Relaxed surfaces of TaNiP (Pnma)

Miller indices refer to the conventional cell with roughly a = 6.1 Å, b = 3.6 Å, c = 7.1 Å. A slab's termination, or an adsorbate's site, needn't be the most stable one. Unless it was free, the lattice is the bulk crystal's, which may come from another functional.

A (210) slab with C added as an adsorbate (1 C, 16 Ni, 16 P and 16 Ta atoms), relaxed in r2SCAN with the first 24 atoms held:
49
Lattice="7.0591 0 0 0 9.365 0 0 0 23.3104" pbc="T T F"
P 0.894 0.411 6.16
P 2.636 5.093 6.16
Ta 2.214 2.573 6.693
Ta 1.316 7.256 6.693
Ni 0.419 4.588 6.878
Ni 3.11 9.27 6.878
Ni 6.576 2.076 7.066
Ni 4.013 6.758 7.066
P 4.423 1.598 7.375
P 6.166 6.281 7.375
Ta 4.711 4.132 7.472
Ta 5.878 8.815 7.472
P 0.799 3.153 8.549
P 2.731 7.836 8.549
Ta 1.184 0.563 8.768
Ta 2.346 5.245 8.768
Ni 3.111 2.577 9.17
Ni 0.418 7.259 9.17
Ni 4.014 0.121 9.391
Ni 6.575 4.803 9.391
Ta 5.868 2.122 9.71
Ta 4.72 6.804 9.71
P 4.414 4.253 9.967
P 6.175 8.936 9.967
P 0.882 5.845 10.843
P 2.654 1.151 10.851
Ta 1.194 3.304 11.103
Ta 2.338 7.948 11.082
Ni 0.49 0.614 11.426
Ni 3.059 5.278 11.436
Ni 3.94 2.837 11.659
Ni 6.599 7.507 11.672
Ta 5.881 4.831 12.012
Ta 4.733 0.173 12.068
P 6.229 2.284 12.26
P 4.349 6.944 12.264
Ta 2.387 1.283 13.35
Ta 1.17 5.958 13.337
P 2.663 3.815 13.444
P 0.873 8.457 13.353
Ni 0.506 3.356 13.749
Ni 3.008 8 13.716
Ni 6.885 0.908 13.885
Ni 4.008 5.495 13.905
C 4.066 0.298 14.246
Ta 4.855 2.673 14.189
Ta 5.591 7.882 14.208
P 6.153 5.06 14.579
P 5.374 0.635 15.57

A (210) slab with C added as an adsorbate (1 C, 16 Ni, 16 P and 16 Ta atoms), relaxed in r2SCAN with the first 24 atoms held:
49
Lattice="7.0591 0 0 0 9.365 0 0 0 23.3104" pbc="T T F"
P 0.894 0.411 6.16
P 2.636 5.093 6.16
Ta 2.214 2.573 6.693
Ta 1.316 7.256 6.693
Ni 0.419 4.588 6.878
Ni 3.11 9.27 6.878
Ni 6.576 2.076 7.066
Ni 4.013 6.758 7.066
P 4.423 1.598 7.375
P 6.166 6.281 7.375
Ta 4.711 4.132 7.472
Ta 5.878 8.815 7.472
P 0.799 3.153 8.549
P 2.731 7.836 8.549
Ta 1.184 0.563 8.768
Ta 2.346 5.245 8.768
Ni 3.111 2.577 9.17
Ni 0.418 7.259 9.17
Ni 4.014 0.121 9.391
Ni 6.575 4.803 9.391
Ta 5.868 2.122 9.71
Ta 4.72 6.804 9.71
P 4.414 4.253 9.967
P 6.175 8.936 9.967
P 0.892 5.847 10.829
P 2.646 1.159 10.878
Ta 1.183 3.283 11.083
Ta 2.354 7.965 11.114
Ni 0.487 0.595 11.437
Ni 3.059 5.272 11.419
Ni 6.643 7.526 11.641
Ni 3.98 2.798 11.679
Ta 4.702 0.146 12.046
Ta 5.897 4.847 12.019
P 4.374 6.929 12.245
P 6.226 2.263 12.258
P 2.639 3.849 13.316
Ta 1.178 5.951 13.317
P 0.905 8.489 13.433
Ta 2.366 1.293 13.516
Ni 0.464 3.339 13.706
Ni 3.059 7.948 13.71
Ni 6.583 0.808 13.877
Ni 4.005 5.47 13.911
Ta 5.795 7.464 14.143
Ta 4.785 2.827 14.248
P 4.512 0.097 14.739
P 6.171 4.984 14.665
C 3.544 1.51 15.208

A (210) slab with O added as an adsorbate (16 Ni, 1 O, 16 P and 16 Ta atoms), relaxed in r2SCAN with the first 24 atoms held:
49
Lattice="7.0591 0 0 0 9.365 0 0 0 23.3104" pbc="T T F"
P 0.894 0.411 6.16
P 2.636 5.093 6.16
Ta 2.214 2.573 6.693
Ta 1.316 7.256 6.693
Ni 0.419 4.588 6.878
Ni 3.11 9.27 6.878
Ni 6.576 2.076 7.066
Ni 4.013 6.758 7.066
P 4.423 1.598 7.375
P 6.166 6.281 7.375
Ta 4.711 4.132 7.472
Ta 5.878 8.815 7.472
P 0.799 3.153 8.549
P 2.731 7.836 8.549
Ta 1.184 0.563 8.768
Ta 2.346 5.245 8.768
Ni 3.111 2.577 9.17
Ni 0.418 7.259 9.17
Ni 4.014 0.121 9.391
Ni 6.575 4.803 9.391
Ta 5.868 2.122 9.71
Ta 4.72 6.804 9.71
P 4.414 4.253 9.967
P 6.175 8.936 9.967
P 2.628 1.153 10.832
P 0.877 5.852 10.862
Ta 1.202 3.289 11.102
Ta 2.337 7.959 11.117
Ni 0.465 0.573 11.416
Ni 3.07 5.316 11.437
Ni 3.942 2.83 11.635
Ni 6.601 7.514 11.738
Ta 4.707 0.19 12.001
Ta 5.885 4.809 12.011
P 6.287 2.241 12.26
P 4.43 6.986 12.289
Ta 2.329 1.269 13.322
P 2.675 3.826 13.415
Ta 1.224 5.942 13.359
P 0.887 8.446 13.488
Ni 0.53 3.29 13.726
Ni 3.12 8.019 13.739
Ni 6.6 0.776 13.91
Ni 4.015 5.57 13.906
Ta 4.856 2.853 14.103
P 4.376 0.396 14.616
P 6.214 4.942 14.572
Ta 5.812 7.553 14.707
O 6.094 7.636 16.4

A (210) slab with O added as an adsorbate (16 Ni, 1 O, 16 P and 16 Ta atoms), relaxed in r2SCAN with the first 24 atoms held:
49
Lattice="7.0591 0 0 0 9.365 0 0 0 23.3104" pbc="T T F"
P 0.894 0.411 6.16
P 2.636 5.093 6.16
Ta 2.214 2.573 6.693
Ta 1.316 7.256 6.693
Ni 0.419 4.588 6.878
Ni 3.11 9.27 6.878
Ni 6.576 2.076 7.066
Ni 4.013 6.758 7.066
P 4.423 1.598 7.375
P 6.166 6.281 7.375
Ta 4.711 4.132 7.472
Ta 5.878 8.815 7.472
P 0.799 3.153 8.549
P 2.731 7.836 8.549
Ta 1.184 0.563 8.768
Ta 2.346 5.245 8.768
Ni 3.111 2.577 9.17
Ni 0.418 7.259 9.17
Ni 4.014 0.121 9.391
Ni 6.575 4.803 9.391
Ta 5.868 2.122 9.71
Ta 4.72 6.804 9.71
P 4.414 4.253 9.967
P 6.175 8.936 9.967
P 2.656 1.154 10.839
P 0.878 5.83 10.868
Ta 1.195 3.299 11.087
Ta 2.357 7.956 11.115
Ni 0.5 0.613 11.407
Ni 3.033 5.313 11.471
Ni 3.954 2.838 11.619
Ni 6.654 7.489 11.633
Ta 5.853 4.83 12.034
Ta 4.734 0.175 12.058
P 6.287 2.272 12.255
P 4.381 6.955 12.266
Ta 2.369 1.3 13.335
P 2.675 3.775 13.348
P 0.836 8.588 13.306
Ta 1.312 6.032 13.511
Ni 0.513 3.386 13.742
Ni 3.017 8.165 13.762
Ni 6.675 0.902 13.959
Ni 4.053 5.404 14.016
Ta 4.877 2.83 14.105
Ta 5.795 7.542 14.107
P 4.483 0.345 14.68
P 6.233 5.026 14.666
O 2.573 6.509 14.828

A (210) slab (16 Ni, 16 P and 16 Ta atoms), relaxed in r2SCAN with the first 24 atoms held:
48
Lattice="7.0591 0 0 0 9.365 0 0 0 23.3104" pbc="T T F"
P 0.894 0.411 6.16
P 2.636 5.093 6.16
Ta 2.214 2.573 6.693
Ta 1.316 7.256 6.693
Ni 0.419 4.588 6.878
Ni 3.11 9.27 6.878
Ni 6.576 2.076 7.066
Ni 4.013 6.758 7.066
P 4.423 1.598 7.375
P 6.166 6.281 7.375
Ta 4.711 4.132 7.472
Ta 5.878 8.815 7.472
P 0.799 3.153 8.549
P 2.731 7.836 8.549
Ta 1.184 0.563 8.768
Ta 2.346 5.245 8.768
Ni 3.111 2.577 9.17
Ni 0.418 7.259 9.17
Ni 4.014 0.121 9.391
Ni 6.575 4.803 9.391
Ta 5.868 2.122 9.71
Ta 4.72 6.804 9.71
P 4.414 4.253 9.967
P 6.175 8.936 9.967
P 2.645 1.158 10.842
P 0.884 5.842 10.843
Ta 1.192 3.29 11.1
Ta 2.341 7.971 11.101
Ni 0.484 0.609 11.423
Ni 3.045 5.292 11.42
Ni 3.95 2.834 11.639
Ni 6.647 7.52 11.64
Ta 4.714 0.167 12.044
Ta 5.875 4.849 12.044
P 6.261 2.259 12.264
P 4.334 6.941 12.259
Ta 2.355 1.279 13.338
Ta 1.186 5.968 13.339
P 2.639 3.815 13.429
P 0.894 8.5 13.435
Ni 0.487 3.342 13.739
Ni 3.05 8.015 13.743
Ni 6.637 0.824 13.936
Ni 3.942 5.514 13.934
Ta 4.846 2.844 14.117
Ta 5.743 7.522 14.12
P 4.426 0.321 14.653
P 6.168 5.003 14.65
